Relaxed structures from a DFT study of Be on Ga's site at the intrinsic stacking fault on (111) in GaP (F-43m)

They can include metastable forms, forms that only their symmetry keeps from distorting, and reference structures, such as a clean host or a free molecule. Many lattices were held, and may come from another functional. Learned potentials proposed many of the starting structures, and made any amorphous part.

A periodic cell with the fault and no guest (14 Ga and 14 P atoms), relaxed in r2SCAN:
28
Lattice="3.8654 0 0 1.9327 3.3475 0 0 0 44.2146" pbc="T T T"
P 0 0 2.352
Ga 3.865 2.232 3.141
P 3.865 2.232 5.508
Ga 1.933 1.116 6.297
P 1.933 1.116 8.664
Ga 0 0 9.453
P 0 0 11.82
Ga 3.865 2.232 12.609
P 3.865 2.232 14.976
Ga 1.933 1.116 15.764
P 1.933 1.116 18.13
Ga 0 0 18.925
P 0 0 21.302
Ga 1.933 1.116 22.098
P 1.933 1.116 24.475
Ga 0 0 25.266
P 0 0 27.631
Ga 3.865 2.232 28.42
P 3.865 2.232 30.787
Ga 1.933 1.116 31.576
P 1.933 1.116 33.943
Ga 0 0 34.731
P 0 0 37.098
Ga 3.865 2.232 37.887
P 3.865 2.232 40.254
Ga 1.933 1.116 41.043
P 1.933 1.116 43.41
Ga 0 0 44.199

A periodic cell with the fault and a point defect at one site (1 Be, 95 Ga and 96 P atoms, charge -1), relaxed in r2SCAN:
192
Lattice="11.5961 -6.695 0 0 13.3901 0 0 0 25.2799" pbc="T T T"
P 5.799 -3.348 2.354
P 9.663 -3.347 2.352
P 0 0 2.352
P 3.866 0 2.352
P 7.732 -0.001 2.354
P 1.933 3.347 2.352
P 5.799 3.348 2.352
P 9.663 3.347 2.354
P 0 6.695 2.354
P 3.866 6.695 2.354
P 7.73 6.694 2.354
P 1.933 10.042 2.352
Ga 7.732 -4.464 3.149
Ga 1.933 -1.117 3.147
Ga 5.798 -1.115 3.148
Ga 9.665 -1.116 3.149
Ga 0 2.232 3.147
Ga 3.866 2.232 3.147
Ga 7.73 2.231 3.149
Ga 1.933 5.578 3.148
Ga 5.797 5.579 3.149
Ga 9.664 5.579 3.148
Ga 0 8.928 3.149
Ga 3.866 8.928 3.149
P 7.734 -4.465 5.515
P 1.934 -1.115 5.51
P 5.799 -1.115 5.513
P 9.668 -1.117 5.515
P 0.001 2.231 5.51
P 3.866 2.231 5.51
P 7.729 2.23 5.515
P 1.934 5.579 5.513
P 5.796 5.578 5.515
P 9.665 5.58 5.513
P 0.001 8.93 5.515
P 3.867 8.93 5.515
Ga 9.669 -5.58 6.314
Ga 3.865 -2.226 6.314
Ga 7.732 -2.231 6.307
Ga 1.934 1.116 6.31
Ga 5.794 1.114 6.314
Ga 9.664 1.116 6.308
Ga 0.005 4.46 6.314
Ga 3.862 4.46 6.314
Ga 7.732 4.464 6.307
Ga 1.934 7.811 6.307
Ga 5.799 7.811 6.308
Ga 0.002 11.163 6.314
P 9.677 -5.584 8.676
P 3.865 -2.219 8.676
P 7.732 -2.232 8.668
P 1.934 1.116 8.661
P 5.787 1.111 8.676
P 9.664 1.117 8.67
P 0.011 4.456 8.676
P 3.856 4.456 8.676
P 7.731 4.464 8.668
P 1.934 7.812 8.668
P 5.799 7.811 8.67
P 0.003 11.172 8.676
Ga 5.795 -3.344 9.465
Ga 9.667 -3.349 9.466
Ga 0.018 0.01 9.519
Ga 3.85 0.01 9.519
Ga 7.726 0.002 9.465
Ga 1.934 3.329 9.519
Ga 5.797 3.347 9.467
Ga 9.669 3.352 9.465
Ga 0.002 6.69 9.465
Ga 3.865 6.689 9.465
Ga 7.738 6.698 9.465
Ga 1.934 10.046 9.466
P 9.669 -3.35 11.838
P 5.785 -3.336 11.839
P 7.715 0.006 11.839
P 5.794 3.345 11.839
P 9.678 3.359 11.839
P 0.003 6.678 11.839
P 3.863 6.678 11.839
P 7.748 6.702 11.838
P 1.933 10.049 11.838
P 0.124 0.072 11.88
P 3.743 0.071 11.881
P 1.934 3.206 11.88
Ga 9.722 -5.598 12.61
Ga 3.853 -2.173 12.61
Ga 7.734 -2.233 12.619
Be 1.934 1.116 12.624
Ga 5.742 1.097 12.61
Ga 9.664 1.116 12.621
Ga 0.045 4.423 12.61
Ga 3.821 4.423 12.61
Ga 7.729 4.462 12.619
Ga 1.933 7.814 12.619
Ga 5.799 7.811 12.621
Ga 0.013 11.218 12.609
P 1.932 1.115 14.858
P 9.673 -5.583 14.996
P 3.864 -2.221 14.996
P 7.731 -2.232 15.001
P 5.788 1.111 14.997
P 9.664 1.116 15.001
P 0.008 4.456 14.996
P 3.857 4.457 14.997
P 7.73 4.463 15.001
P 1.933 7.812 15.001
P 5.798 7.811 15.001
P 0.002 11.169 14.996
Ga 9.67 -3.351 15.778
Ga 5.791 -3.342 15.781
Ga 0.046 0.026 15.759
Ga 3.818 0.027 15.759
Ga 7.723 0.003 15.781
Ga 1.933 3.293 15.759
Ga 5.792 3.344 15.777
Ga 9.671 3.353 15.781
Ga 0.002 6.685 15.781
Ga 3.864 6.686 15.781
Ga 7.739 6.698 15.781
Ga 1.933 10.049 15.778
P 0.006 0.004 18.141
P 3.858 0.003 18.14
P 1.932 3.339 18.14
P 5.796 -3.347 18.154
P 9.665 -3.349 18.153
P 7.728 0 18.154
P 5.795 3.346 18.153
P 9.664 3.348 18.154
P -0.001 6.693 18.154
P 3.864 6.693 18.154
P 7.731 6.695 18.154
P 1.932 10.044 18.153
Ga 7.731 -4.462 18.94
Ga 1.932 -1.111 18.939
Ga 5.789 -1.111 18.933
Ga 9.662 -1.118 18.94
Ga 0.004 2.229 18.939
Ga 3.86 2.229 18.939
Ga 7.729 2.233 18.94
Ga 1.932 5.569 18.933
Ga 5.798 5.578 18.94
Ga 9.671 5.584 18.933
Ga 0.001 8.927 18.94
Ga 3.863 8.926 18.94
P 7.73 -4.464 21.313
P 1.932 -1.116 21.313
P 5.795 -1.115 21.308
P 9.662 -1.116 21.313
P -0.001 2.231 21.313
P 3.864 2.231 21.312
P 7.729 2.232 21.312
P 1.931 5.577 21.308
P 5.797 5.578 21.312
P 9.664 5.58 21.308
P -0.001 8.926 21.313
P 3.864 8.926 21.313
Ga 9.663 -5.579 22.102
Ga 3.864 -2.232 22.102
Ga 7.728 -2.231 22.101
Ga 1.932 1.116 22.103
Ga 5.796 1.115 22.102
Ga 9.662 1.116 22.102
Ga -0.001 4.463 22.102
Ga 3.864 4.463 22.102
Ga 7.732 4.464 22.101
Ga 1.932 7.808 22.1
Ga 5.797 7.81 22.102
Ga -0.001 11.159 22.102
P 9.663 -5.58 24.473
P 3.865 -2.232 24.472
P 7.73 -2.231 24.471
P 1.932 1.116 24.473
P 5.798 1.115 24.472
P 9.663 1.116 24.473
P -0.001 4.463 24.472
P 3.865 4.463 24.472
P 7.731 4.463 24.471
P 1.932 7.81 24.471
P 5.798 7.81 24.473
P -0.001 11.158 24.472
Ga 5.798 -3.348 25.266
Ga 9.662 -3.347 25.264
Ga -0.001 0 25.265
Ga 3.865 0 25.265
Ga 7.73 0 25.266
Ga 1.932 3.347 25.265
Ga 5.798 3.348 25.264
Ga 9.663 3.347 25.266
Ga 0 6.695 25.266
Ga 3.865 6.695 25.265
Ga 7.73 6.695 25.266
Ga 1.932 10.042 25.264

A periodic cell with the fault and a point defect at one site (1 Be, 95 Ga and 96 P atoms, charge -1), relaxed in r2SCAN:
192
Lattice="11.5961 -6.695 0 0 13.3901 0 0 0 25.2799" pbc="T T T"
P 5.803 -3.35 2.359
P 9.665 -3.349 2.358
P 0 0 2.357
P 3.865 -0.001 2.358
P 7.732 0 2.354
P 1.932 3.346 2.358
P 5.794 3.345 2.359
P 9.664 3.349 2.358
P 0.001 6.7 2.359
P 3.866 6.695 2.354
P 7.733 6.694 2.358
P 1.933 10.044 2.358
Ga 7.737 -4.467 3.162
Ga 1.932 -1.115 3.16
Ga 5.799 -1.116 3.15
Ga 9.665 -1.116 3.15
Ga 0.001 2.23 3.16
Ga 3.861 2.228 3.162
Ga 7.731 2.232 3.15
Ga 1.933 5.579 3.15
Ga 5.799 5.578 3.15
Ga 9.666 5.58 3.16
Ga 0.001 8.933 3.162
Ga 3.866 8.927 3.15
P 7.745 -4.472 5.526
P 1.926 -1.112 5.519
P 5.798 -1.117 5.513
P 9.665 -1.116 5.513
P 0 2.224 5.519
P 3.852 2.223 5.526
P 7.73 2.232 5.513
P 1.932 5.58 5.513
P 5.798 5.578 5.513
P 9.67 5.583 5.519
P 0 8.943 5.526
P 3.866 8.927 5.513
Ga 3.859 -2.228 6.304
Ga 7.732 -2.236 6.305
Ga 5.795 1.117 6.305
Ga 9.667 1.118 6.305
Ga 0.001 4.455 6.304
Ga 3.865 4.459 6.305
Ga 7.738 4.467 6.304
Ga 1.93 7.813 6.305
Ga 5.802 7.812 6.305
Ga 9.676 -5.586 6.362
Ga 1.921 1.109 6.362
Ga 0 11.172 6.362
P 9.787 -5.65 8.712
P 3.86 -2.229 8.665
P 7.745 -2.243 8.667
P 1.81 1.045 8.712
P 5.782 1.109 8.667
P 9.666 1.133 8.667
P 0 4.457 8.665
P 3.852 4.453 8.667
P 7.736 4.466 8.665
P 1.931 7.828 8.667
P 5.815 7.804 8.667
P 0 11.301 8.712
Ga 9.677 -3.406 9.436
Ga 5.796 -3.346 9.444
Ga 3.808 0.018 9.437
Ga 7.731 0 9.448
Ga 1.92 3.289 9.436
Ga 5.801 3.349 9.444
Ga 9.708 3.388 9.437
Ga 0 6.692 9.444
Ga 3.866 6.695 9.448
Ga 7.788 6.713 9.436
Ga 1.888 10.083 9.437
Be 0.001 0.001 9.452
P 0 0 11.689
P 9.664 -3.358 11.824
P 5.797 -3.347 11.826
P 3.856 0.004 11.824
P 7.731 0 11.829
P 1.931 3.337 11.823
P 5.798 3.347 11.826
P 9.671 3.354 11.824
P 0 6.694 11.826
P 3.865 6.695 11.829
P 7.74 6.699 11.824
P 1.924 10.049 11.824
Ga 9.709 -5.606 12.592
Ga 3.86 -2.229 12.609
Ga 7.737 -2.238 12.614
Ga 1.887 1.089 12.592
Ga 5.79 1.112 12.614
Ga 9.665 1.124 12.613
Ga 0 4.457 12.608
Ga 3.858 4.457 12.613
Ga 7.736 4.466 12.609
Ga 1.931 7.819 12.613
Ga 5.806 7.808 12.614
Ga 0 11.211 12.592
P 9.671 -5.583 14.986
P 3.865 -2.232 14.995
P 7.732 -2.233 14.998
P 1.926 1.111 14.985
P 5.796 1.115 14.998
P 9.664 1.118 14.998
P 0 4.463 14.994
P 3.864 4.462 14.998
P 7.731 4.463 14.995
P 1.932 7.813 14.998
P 5.8 7.81 14.998
P 0 11.167 14.986
Ga 9.666 -3.355 15.781
Ga 5.798 -3.347 15.785
Ga 0 0 15.791
Ga 3.858 0.001 15.781
Ga 7.731 0 15.785
Ga 1.93 3.34 15.781
Ga 5.799 3.348 15.785
Ga 9.668 3.353 15.781
Ga 0 6.694 15.785
Ga 3.865 6.695 15.785
Ga 7.738 6.696 15.781
Ga 1.928 10.048 15.781
P 5.798 -3.348 18.157
P 9.664 -3.349 18.154
P 0 0 18.162
P 3.864 0 18.154
P 7.73 0 18.157
P 1.932 3.346 18.154
P 5.798 3.347 18.156
P 9.664 3.349 18.154
P 0 6.695 18.156
P 3.865 6.695 18.156
P 7.732 6.695 18.154
P 1.932 10.043 18.154
Ga 7.732 -4.464 18.945
Ga 1.933 -1.116 18.948
Ga 5.797 -1.115 18.945
Ga 9.663 -1.117 18.945
Ga 0 2.232 18.948
Ga 3.864 2.231 18.945
Ga 7.732 2.232 18.945
Ga 1.933 5.578 18.945
Ga 5.799 5.58 18.945
Ga 9.663 5.579 18.948
Ga 0 8.928 18.945
Ga 3.864 8.927 18.945
P 7.731 -4.464 21.316
P 1.934 -1.116 21.318
P 5.798 -1.116 21.316
P 9.664 -1.116 21.316
P 0 2.232 21.318
P 3.866 2.231 21.316
P 7.731 2.232 21.316
P 1.933 5.579 21.316
P 5.799 5.579 21.316
P 9.663 5.579 21.318
P 0 8.927 21.316
P 3.866 8.927 21.316
Ga 9.664 -5.579 22.11
Ga 3.866 -2.232 22.111
Ga 7.732 -2.232 22.109
Ga 1.934 1.116 22.11
Ga 5.798 1.115 22.108
Ga 9.664 1.116 22.108
Ga 0 4.464 22.111
Ga 3.866 4.463 22.108
Ga 7.731 4.463 22.111
Ga 1.933 7.811 22.108
Ga 5.799 7.811 22.108
Ga 0.001 11.158 22.11
P 9.665 -5.579 24.477
P 3.868 -2.232 24.479
P 7.733 -2.233 24.476
P 1.934 1.116 24.477
P 5.799 1.115 24.476
P 9.665 1.117 24.476
P 0.002 4.464 24.479
P 3.866 4.463 24.476
P 7.731 4.463 24.479
P 1.934 7.812 24.476
P 5.8 7.81 24.476
P 0.002 11.158 24.477
Ga 5.801 -3.349 25.274
Ga 9.666 -3.348 25.273
Ga 0.001 0 25.273
Ga 3.867 0 25.273
Ga 7.733 0 25.27
Ga 1.934 3.347 25.273
Ga 5.798 3.346 25.274
Ga 9.665 3.348 25.273
Ga 0.001 6.697 25.274
Ga 3.867 6.695 25.269
Ga 7.733 6.695 25.273
Ga 1.934 10.043 25.273

A periodic cell with the fault and a point defect at one site (1 Be, 95 Ga and 96 P atoms, charge -1), relaxed in r2SCAN:
192
Lattice="11.5961 -6.695 0 0 13.3901 0 0 0 25.2799" pbc="T T T"
P 5.797 -3.347 2.347
P 9.664 -3.348 2.348
P 0 0 2.349
P 3.866 0 2.348
P 1.933 3.347 2.348
P 5.8 3.348 2.347
P 9.664 3.347 2.348
P 0 6.693 2.347
P 7.731 6.695 2.348
P 1.933 10.042 2.348
P 7.731 -0.001 2.351
P 3.866 6.695 2.351
Ga 7.73 -4.463 3.14
Ga 1.934 -1.116 3.141
Ga 5.798 -1.116 3.143
Ga 9.664 -1.117 3.143
Ga 0.001 2.232 3.141
Ga 3.867 2.232 3.14
Ga 7.731 2.232 3.143
Ga 1.933 5.578 3.143
Ga 5.799 5.579 3.143
Ga 9.663 5.578 3.141
Ga 0.001 8.925 3.14
Ga 3.866 8.927 3.143
P 7.731 -4.463 5.508
P 1.933 -1.116 5.508
P 5.798 -1.117 5.511
P 9.664 -1.116 5.511
P 0 2.232 5.508
P 3.866 2.232 5.508
P 7.731 2.232 5.511
P 1.932 5.579 5.511
P 5.799 5.578 5.511
P 9.664 5.579 5.508
P 0 8.926 5.507
P 3.866 8.927 5.511
Ga 9.663 -5.579 6.302
Ga 3.865 -2.231 6.307
Ga 7.732 -2.232 6.305
Ga 1.934 1.116 6.302
Ga 5.798 1.115 6.305
Ga 9.664 1.117 6.305
Ga 0 4.462 6.307
Ga 3.865 4.463 6.305
Ga 7.733 4.464 6.307
Ga 1.933 7.812 6.305
Ga 5.799 7.81 6.305
Ga 0.001 11.157 6.302
P 9.665 -5.58 8.664
P 3.863 -2.23 8.671
P 7.733 -2.233 8.67
P 1.932 1.115 8.664
P 5.796 1.115 8.67
P 9.664 1.118 8.669
P 0 4.46 8.671
P 3.864 4.462 8.67
P 7.734 4.465 8.671
P 1.933 7.813 8.669
P 5.801 7.81 8.67
P 0 11.16 8.664
Ga 9.665 -3.353 9.476
Ga 5.798 -3.347 9.468
Ga 0.001 0 9.47
Ga 3.861 0.002 9.476
Ga 7.731 0 9.467
Ga 1.932 3.342 9.476
Ga 5.8 3.348 9.468
Ga 9.669 3.351 9.476
Ga 0.001 6.694 9.467
Ga 3.866 6.695 9.467
Ga 7.737 6.697 9.476
Ga 1.929 10.046 9.476
P 9.665 -3.36 11.849
P 5.797 -3.347 11.84
P 0 0 11.832
P 3.853 0.005 11.849
P 7.731 0 11.841
P 1.931 3.334 11.849
P 5.799 3.348 11.84
P 9.674 3.356 11.849
P 0 6.694 11.84
P 3.866 6.695 11.841
P 7.743 6.7 11.849
P 1.922 10.051 11.849
Ga 3.862 -2.23 12.642
Ga 7.735 -2.235 12.639
Ga 5.793 1.114 12.639
Ga 9.665 1.121 12.639
Ga 0 4.46 12.641
Ga 3.861 4.46 12.639
Ga 7.734 4.465 12.642
Ga 1.932 7.816 12.639
Ga 5.803 7.809 12.639
Ga 9.68 -5.589 12.693
Ga 1.916 1.106 12.693
Ga 0 11.178 12.693
P 3.859 -2.227 15.013
P 7.743 -2.243 15.012
P 5.783 1.111 15.012
P 9.668 1.132 15.012
P 0 4.455 15.013
P 3.854 4.452 15.012
P 7.738 4.467 15.014
P 1.93 7.827 15.012
P 5.814 7.806 15.012
P 9.787 -5.65 15.056
P 1.81 1.045 15.056
P 0.001 11.3 15.056
Ga 9.674 -3.407 15.779
Ga 5.794 -3.345 15.788
Be 0.001 0.001 15.793
Ga 3.809 0.022 15.778
Ga 7.732 0 15.788
Ga 1.923 3.288 15.779
Ga 5.803 3.35 15.788
Ga 9.711 3.386 15.778
Ga 0.001 6.69 15.788
Ga 3.866 6.695 15.788
Ga 7.788 6.716 15.779
Ga 1.887 10.081 15.778
P 0.001 0 18.006
P 9.67 -3.354 18.153
P 5.8 -3.348 18.158
P 3.857 -0.002 18.153
P 7.731 0 18.157
P 1.927 3.34 18.153
P 5.798 3.347 18.158
P 9.667 3.356 18.153
P 0 6.696 18.158
P 3.865 6.695 18.157
P 7.74 6.693 18.153
P 1.93 10.051 18.153
Ga 7.737 -4.467 18.937
Ga 1.887 -1.089 18.907
Ga 5.79 -1.112 18.935
Ga 9.665 -1.125 18.935
Ga 0 2.177 18.908
Ga 3.86 2.229 18.936
Ga 7.739 2.237 18.935
Ga 1.932 5.57 18.935
Ga 5.807 5.583 18.935
Ga 9.712 5.607 18.907
Ga 0.001 8.933 18.936
Ga 3.859 8.932 18.935
P 7.732 -4.465 21.312
P 1.926 -1.112 21.291
P 5.797 -1.116 21.309
P 9.664 -1.118 21.309
P 0.001 2.223 21.291
P 3.865 2.231 21.311
P 7.733 2.232 21.309
P 1.933 5.577 21.309
P 5.8 5.58 21.309
P 9.671 5.583 21.291
P 0 8.928 21.311
P 3.865 8.927 21.309
Ga 9.669 -5.582 22.093
Ga 3.856 -2.226 22.087
Ga 7.73 -2.233 22.097
Ga 1.929 1.113 22.093
Ga 5.799 1.117 22.096
Ga 9.665 1.115 22.096
Ga 0.001 4.452 22.087
Ga 3.867 4.463 22.096
Ga 7.741 4.469 22.087
Ga 1.932 7.81 22.096
Ga 5.799 7.812 22.097
Ga 0.001 11.164 22.093
P 9.664 -5.58 24.467
P 3.863 -2.23 24.462
P 7.731 -2.232 24.469
P 1.933 1.115 24.467
P 5.799 1.115 24.469
P 9.664 1.115 24.469
P 0 4.46 24.463
P 3.866 4.463 24.469
P 7.734 4.464 24.462
P 1.933 7.81 24.469
P 5.798 7.811 24.469
P 0 11.158 24.467
Ga 5.795 -3.346 25.256
Ga 9.664 -3.349 25.257
Ga 0.001 0 25.259
Ga 3.865 0 25.257
Ga 7.731 -0.001 25.26
Ga 1.933 3.346 25.257
Ga 5.802 3.349 25.256
Ga 9.664 3.348 25.257
Ga 0.001 6.691 25.256
Ga 3.866 6.695 25.26
Ga 7.732 6.695 25.257
Ga 1.933 10.043 25.257

A periodic cell with the fault and a point defect at one site (1 Be, 95 Ga and 96 P atoms, charge -1), relaxed in r2SCAN:
192
Lattice="11.5961 -6.695 0 0 13.3901 0 0 0 25.2799" pbc="T T T"
Ga 9.669 -3.35 0.006
Ga 0.002 0.002 0.004
Ga 3.863 0.001 0.004
Ga 1.932 3.346 0.004
Ga 5.791 3.344 0.006
Ga 1.933 10.05 0.006
P 9.678 -3.356 2.37
P 5.799 -3.347 2.357
P 0.006 0.004 2.363
P 3.859 0.004 2.363
P 7.73 -0.001 2.357
P 1.932 3.34 2.363
P 5.783 3.339 2.37
P 9.662 3.348 2.357
P 0.001 6.696 2.357
P 3.864 6.696 2.357
P 7.73 6.694 2.357
P 1.933 10.06 2.37
Ga 7.735 -4.461 3.149
Ga 5.791 -1.111 3.15
Ga 9.663 -1.12 3.149
Ga 7.727 2.234 3.149
Ga 1.933 5.571 3.149
Ga 5.798 5.575 3.149
Ga 9.67 5.584 3.149
Ga 0.004 8.93 3.149
Ga 3.862 8.929 3.149
Ga 1.932 -1.101 3.207
Ga 0.012 2.225 3.207
Ga 3.852 2.224 3.206
P 7.747 -4.469 5.512
P 5.791 -1.112 5.512
P 9.676 -1.126 5.512
P 7.714 2.226 5.512
P 1.932 5.572 5.512
P 5.785 5.568 5.512
P 9.67 5.583 5.512
P 0.003 8.944 5.512
P 3.862 8.943 5.512
P 1.932 -0.974 5.559
P 0.123 2.161 5.559
P 3.742 2.161 5.559
Ga 9.72 -5.559 6.277
Ga 3.82 -2.193 6.277
Ga 7.727 -2.229 6.285
Be 1.934 1.116 6.294
Ga 5.741 1.136 6.277
Ga 9.663 1.117 6.287
Ga 0.011 4.405 6.277
Ga 3.854 4.405 6.277
Ga 7.735 4.466 6.284
Ga 1.933 7.807 6.285
Ga 5.798 7.811 6.287
Ga 0.045 11.198 6.277
P 1.932 1.116 8.51
P 9.672 -5.581 8.651
P 3.863 -2.223 8.652
P 7.731 -2.232 8.655
P 5.789 1.114 8.652
P 9.663 1.116 8.657
P 0.006 4.457 8.651
P 3.859 4.458 8.652
P 7.73 4.463 8.655
P 1.932 7.812 8.655
P 5.798 7.811 8.656
P 0.002 11.167 8.652
Ga 9.669 -3.35 9.438
Ga 5.792 -3.342 9.439
Ga 0.046 0.027 9.414
Ga 3.819 0.027 9.413
Ga 7.723 0.003 9.439
Ga 1.933 3.294 9.413
Ga 5.793 3.345 9.438
Ga 9.67 3.353 9.439
Ga 0.001 6.687 9.439
Ga 3.864 6.687 9.439
Ga 7.739 6.698 9.439
Ga 1.933 10.049 9.438
P 5.797 -3.346 11.824
P 9.663 -3.347 11.824
P 0.007 0.004 11.809
P 3.858 0.005 11.808
P 7.729 0.001 11.824
P 1.933 3.339 11.809
P 5.798 3.348 11.824
P 9.665 3.349 11.824
P 0 6.693 11.825
P 3.865 6.693 11.824
P 7.733 6.696 11.824
P 1.933 10.043 11.824
Ga 9.671 -5.581 12.612
Ga 3.864 -2.224 12.612
Ga 7.731 -2.231 12.618
Ga 1.933 1.116 12.62
Ga 5.79 1.114 12.612
Ga 9.663 1.116 12.618
Ga 0.006 4.458 12.612
Ga 3.859 4.458 12.612
Ga 7.731 4.464 12.618
Ga 1.933 7.811 12.618
Ga 5.798 7.811 12.618
Ga 0.002 11.166 12.612
P 9.666 -5.579 14.997
P 3.867 -2.229 14.997
P 7.732 -2.231 15
P 1.934 1.117 15.003
P 5.797 1.116 14.997
P 9.664 1.117 15.001
P 0.003 4.463 14.997
P 3.865 4.463 14.997
P 7.732 4.464 15
P 1.934 7.812 15
P 5.799 7.812 15
P 0.001 11.161 14.997
Ga 5.798 -3.346 15.791
Ga 9.667 -3.347 15.789
Ga 0.001 0.001 15.793
Ga 3.866 0.001 15.793
Ga 7.73 0.002 15.791
Ga 1.934 3.348 15.793
Ga 5.798 3.348 15.79
Ga 9.666 3.35 15.791
Ga 0.001 6.695 15.791
Ga 3.867 6.694 15.791
Ga 7.734 6.697 15.791
Ga 1.934 10.046 15.789
P 5.798 -3.347 18.16
P 9.664 -3.347 18.159
P 0 0 18.162
P 3.866 0 18.162
P 7.731 0 18.16
P 1.933 3.349 18.162
P 5.798 3.348 18.159
P 9.664 3.348 18.161
P 0.001 6.695 18.161
P 3.866 6.695 18.16
P 7.732 6.695 18.16
P 1.933 10.044 18.159
Ga 7.732 -4.463 18.952
Ga 1.933 -1.116 18.954
Ga 5.799 -1.116 18.955
Ga 9.664 -1.116 18.952
Ga 0 2.232 18.954
Ga 3.866 2.232 18.954
Ga 7.731 2.232 18.952
Ga 1.933 5.58 18.955
Ga 5.799 5.579 18.952
Ga 9.663 5.579 18.955
Ga 0.001 8.927 18.952
Ga 3.865 8.927 18.952
P 7.731 -4.463 21.32
P 1.933 -1.115 21.321
P 5.799 -1.116 21.323
P 9.664 -1.116 21.32
P 0 2.232 21.321
P 3.865 2.232 21.321
P 7.73 2.232 21.32
P 1.933 5.581 21.323
P 5.798 5.579 21.32
P 9.662 5.579 21.323
P 0 8.928 21.32
P 3.865 8.928 21.32
Ga 9.664 -5.579 22.117
Ga 3.865 -2.231 22.117
Ga 7.733 -2.232 22.118
Ga 1.933 1.116 22.117
Ga 5.798 1.116 22.117
Ga 9.663 1.116 22.114
Ga 0 4.463 22.117
Ga 3.865 4.464 22.117
Ga 7.729 4.463 22.118
Ga 1.933 7.814 22.118
Ga 5.798 7.811 22.114
Ga 0 11.159 22.117
P 9.664 -5.58 24.482
P 3.865 -2.23 24.482
P 7.736 -2.234 24.484
P 1.933 1.116 24.48
P 5.796 1.115 24.482
P 9.663 1.116 24.479
P 0.001 4.463 24.482
P 3.863 4.463 24.482
P 7.726 4.461 24.484
P 1.932 7.817 24.484
P 5.798 7.811 24.479
P 0 11.161 24.482
Ga 5.799 -3.347 25.275
Ga 7.731 0 25.275
Ga 9.663 3.348 25.275
Ga 0 6.696 25.275
Ga 3.864 6.696 25.275
Ga 7.731 6.695 25.275
